Relaxed structures: In(101) on Ga-ended Ti2GaC(0001) (211 MAX structure)

The metal film is strained to fit the substrate, and the learned potential PET-MAD placed it. DFT then relaxed the substrate's upper half and the film's two nearest planes, with the rest of the film rigid.

The substrate's slab alone (24 C, 24 Ga and 48 Ti atoms), relaxed in r2SCAN+rVV10:
96
Lattice="-6.1224 0 0 0 -15.9064 0 0 0 32.6575" pbc="T T F"
Ti -4.593 -15.024 5.5
Ti -1.531 -15.024 5.5
Ti -3.062 -12.372 5.5
Ti -0.001 -12.372 5.5
Ti -4.593 -9.721 5.5
Ti -1.531 -9.721 5.5
Ti -3.062 -7.07 5.5
Ti -0.001 -7.07 5.5
Ti -4.593 -4.419 5.5
Ti -1.531 -4.419 5.5
Ti -3.062 -1.768 5.5
Ti -0.001 -1.768 5.5
C -4.593 -13.256 6.615
C -1.532 -13.256 6.615
C -3.062 -10.605 6.615
C -0.001 -10.605 6.615
C -4.593 -7.954 6.615
C -1.532 -7.954 6.615
C -3.062 -5.303 6.615
C -0.001 -5.303 6.615
C -4.593 -2.652 6.615
C -1.532 -2.652 6.615
C -3.062 -0.001 6.615
C -0.001 -0.001 6.615
Ti -3.062 -14.139 7.781
Ti -0.001 -14.139 7.781
Ti -4.593 -11.488 7.781
Ti -1.532 -11.488 7.781
Ti -3.062 -8.837 7.781
Ti -0.001 -8.837 7.781
Ti -4.593 -6.186 7.781
Ti -1.532 -6.186 7.781
Ti -3.062 -3.535 7.781
Ti -0.001 -3.535 7.781
Ti -4.593 -0.884 7.781
Ti -1.532 -0.884 7.781
Ga -4.592 -15.023 9.957
Ga -1.531 -15.023 9.957
Ga -3.061 -12.372 9.957
Ga 0 -12.372 9.957
Ga -4.592 -9.72 9.957
Ga -1.531 -9.72 9.957
Ga -3.061 -7.069 9.957
Ga 0 -7.069 9.957
Ga -4.592 -4.418 9.957
Ga -1.531 -4.418 9.957
Ga -3.061 -1.767 9.957
Ga 0 -1.767 9.957
Ti -3.062 -14.14 12.148
Ti 0 -14.142 12.149
Ti -4.592 -11.489 12.147
Ti -1.531 -11.489 12.147
Ti -3.061 -8.838 12.149
Ti 0 -8.837 12.149
Ti -4.592 -6.188 12.148
Ti -1.531 -6.188 12.148
Ti -3.061 -3.534 12.151
Ti 0 -3.534 12.153
Ti -4.594 -0.886 12.155
Ti -1.529 -0.886 12.155
C -4.592 -13.255 13.278
C -1.531 -13.255 13.278
C -3.062 -10.604 13.279
C -0.001 -10.605 13.277
C -4.592 -7.954 13.281
C -1.531 -7.954 13.281
C -3.062 -5.305 13.277
C 0 -5.303 13.278
C -4.592 -2.651 13.287
C -1.53 -2.651 13.287
C -3.062 0.001 13.281
C 0 -0.002 13.287
Ti -4.592 -15.018 14.443
Ti -1.531 -15.018 14.441
Ti -3.061 -12.369 14.443
Ti 0 -12.37 14.44
Ti -4.594 -9.722 14.441
Ti -1.53 -9.721 14.443
Ti -3.061 -7.071 14.447
Ti 0 -7.068 14.445
Ti -4.589 -4.421 14.439
Ti -1.535 -4.422 14.438
Ti -3.061 -1.765 14.449
Ti 0 -1.772 14.464
Ga -3.06 -14.132 16.581
Ga -0.007 -14.136 16.579
Ga -4.603 -11.489 16.58
Ga -1.522 -11.488 16.579
Ga -3.069 -8.859 16.577
Ga -0.003 -8.839 16.584
Ga -4.579 -6.182 16.583
Ga -1.532 -6.184 16.583
Ga -0.003 -3.635 16.583
Ga -3.066 -3.532 16.583
Ga -4.584 -0.864 16.588
Ga -1.53 -0.864 16.588

The strained film alone (40 In atoms), relaxed in r2SCAN+rVV10:
40
Lattice="-6.1224 0 0 0 -15.9064 0 0 0 32.6575" pbc="T T F"
In -2.846 -11.883 19.23
In -5.917 -10.339 19.248
In -5.915 -7.144 19.226
In -2.867 -2.31 19.248
In -5.924 -0.794 19.246
In -2.883 -15.06 19.274
In -5.925 -13.518 19.293
In -2.855 -8.689 19.319
In -2.851 -5.504 19.253
In -5.921 -3.965 19.309
In -4.585 -15.09 21.88
In -1.527 -13.455 21.876
In -4.567 -11.905 21.867
In -1.517 -10.29 21.871
In -4.601 -8.725 21.869
In -1.501 -7.095 21.876
In -4.575 -5.55 21.873
In -1.54 -3.912 21.869
In -4.575 -2.355 21.882
In -1.513 -0.734 21.872
In -0.196 -15.065 24.399
In -3.257 -13.475 24.399
In -0.196 -11.884 24.399
In -3.257 -10.293 24.399
In -0.196 -8.703 24.399
In -3.257 -7.112 24.399
In -0.196 -5.521 24.399
In -3.257 -3.931 24.399
In -0.196 -2.34 24.399
In -3.257 -0.749 24.399
In -2.039 -15.065 27.099
In -5.1 -13.475 27.099
In -2.039 -11.884 27.099
In -5.1 -10.293 27.099
In -2.039 -8.703 27.099
In -5.1 -7.112 27.099
In -2.039 -5.521 27.099
In -5.1 -3.931 27.099
In -2.039 -2.34 27.099
In -5.1 -0.75 27.099

The substrate's slab alone (24 C, 24 Ga and 48 Ti atoms), relaxed in r2SCAN+rVV10:
96
Lattice="-6.1224 0 0 0 -15.9064 0 0 0 32.6575" pbc="T T F"
Ti -4.593 -15.024 5.5
Ti -1.531 -15.024 5.5
Ti -3.062 -12.372 5.5
Ti -0.001 -12.372 5.5
Ti -4.593 -9.721 5.5
Ti -1.531 -9.721 5.5
Ti -3.062 -7.07 5.5
Ti -0.001 -7.07 5.5
Ti -4.593 -4.419 5.5
Ti -1.531 -4.419 5.5
Ti -3.062 -1.768 5.5
Ti -0.001 -1.768 5.5
C -4.593 -13.256 6.615
C -1.532 -13.256 6.615
C -3.062 -10.605 6.615
C -0.001 -10.605 6.615
C -4.593 -7.954 6.615
C -1.532 -7.954 6.615
C -3.062 -5.303 6.615
C -0.001 -5.303 6.615
C -4.593 -2.652 6.615
C -1.532 -2.652 6.615
C -3.062 -0.001 6.615
C -0.001 -0.001 6.615
Ti -3.062 -14.139 7.781
Ti -0.001 -14.139 7.781
Ti -4.593 -11.488 7.781
Ti -1.532 -11.488 7.781
Ti -3.062 -8.837 7.781
Ti -0.001 -8.837 7.781
Ti -4.593 -6.186 7.781
Ti -1.532 -6.186 7.781
Ti -3.062 -3.535 7.781
Ti -0.001 -3.535 7.781
Ti -4.593 -0.884 7.781
Ti -1.532 -0.884 7.781
Ga -4.592 -15.023 9.957
Ga -1.531 -15.023 9.957
Ga -3.061 -12.372 9.957
Ga 0 -12.372 9.957
Ga -4.592 -9.72 9.957
Ga -1.531 -9.72 9.957
Ga -3.061 -7.069 9.957
Ga 0 -7.069 9.957
Ga -4.592 -4.418 9.957
Ga -1.531 -4.418 9.957
Ga -3.061 -1.767 9.957
Ga 0 -1.767 9.957
Ti -3.061 -14.139 12.141
Ti 0 -14.139 12.141
Ti -4.592 -11.488 12.141
Ti -1.531 -11.488 12.141
Ti -3.061 -8.837 12.141
Ti 0 -8.837 12.141
Ti -4.592 -6.186 12.141
Ti -1.531 -6.186 12.141
Ti -3.061 -3.535 12.141
Ti 0 -3.535 12.141
Ti -4.592 -0.884 12.141
Ti -1.531 -0.884 12.141
C -4.592 -13.255 13.272
C -1.53 -13.255 13.272
C -3.061 -10.604 13.272
C 0 -10.604 13.272
C -4.592 -7.953 13.272
C -1.53 -7.953 13.272
C -3.061 -5.302 13.272
C 0 -5.302 13.272
C -4.592 -2.651 13.272
C -1.53 -2.651 13.272
C -3.061 0 13.272
C 0 0 13.272
Ti -4.591 -15.023 14.435
Ti -1.53 -15.023 14.435
Ti -3.061 -12.372 14.435
Ti 0 -12.372 14.435
Ti -4.591 -9.721 14.435
Ti -1.53 -9.721 14.435
Ti -3.061 -7.07 14.435
Ti 0 -7.07 14.435
Ti -4.591 -4.419 14.435
Ti -1.53 -4.419 14.435
Ti -3.061 -1.768 14.435
Ti 0 -1.768 14.435
Ga -3.062 -14.139 16.573
Ga -0.001 -14.139 16.573
Ga -4.593 -11.488 16.573
Ga -1.532 -11.488 16.573
Ga -3.062 -8.837 16.573
Ga -0.001 -8.837 16.573
Ga -4.593 -6.186 16.573
Ga -1.532 -6.186 16.573
Ga -3.062 -3.535 16.573
Ga -0.001 -3.535 16.573
Ga -4.593 -0.884 16.573
Ga -1.532 -0.884 16.573

The strained film alone (40 In atoms), relaxed in r2SCAN+rVV10:
40
Lattice="-6.1224 0 0 0 -15.9064 0 0 0 32.6575" pbc="T T F"
In -2.898 -15.069 19.149
In -5.959 -13.479 19.149
In -2.898 -11.888 19.149
In -5.959 -10.297 19.149
In -2.898 -8.707 19.149
In -5.959 -7.116 19.149
In -2.898 -5.525 19.149
In -5.959 -3.935 19.149
In -2.898 -2.344 19.149
In -5.959 -0.753 19.149
In -4.771 -15.066 21.759
In -1.71 -13.475 21.759
In -4.771 -11.885 21.759
In -1.71 -10.294 21.759
In -4.771 -8.703 21.759
In -1.71 -7.113 21.759
In -4.771 -5.522 21.759
In -1.71 -3.932 21.759
In -4.771 -2.341 21.759
In -1.71 -0.75 21.759
In -0.45 -15.066 24.26
In -3.511 -13.476 24.26
In -0.45 -11.885 24.26
In -3.511 -10.294 24.26
In -0.45 -8.704 24.26
In -3.511 -7.113 24.26
In -0.45 -5.523 24.26
In -3.511 -3.932 24.26
In -0.45 -2.341 24.26
In -3.511 -0.751 24.26
In -2.292 -15.066 26.959
In -5.354 -13.476 26.959
In -2.292 -11.885 26.959
In -5.354 -10.294 26.959
In -2.292 -8.704 26.959
In -5.354 -7.113 26.959
In -2.292 -5.523 26.959
In -5.354 -3.932 26.959
In -2.292 -2.341 26.959
In -5.354 -0.751 26.959
